Relaxed crystal structures

LiZn2GaO4 (Pmn21), relaxed in HSE06:
{"group": "Pmn2_1", "cell": {"a": 6.439, "b": 5.515, "c": 5.127}, "sites": [["Zn", "4b", 0.2485, 0.3306, 0], ["Li", "2a", 0.5, 0.8351, 0.9986], ["Ga", "2a", 0, 0.8329, 0.0016], ["O", "4b", 0.2364, 0.673, 0.8867], ["O", "2a", 0, 0.15, 0.8864], ["O", "2a", 0.5, 0.1732, 0.8634]]}
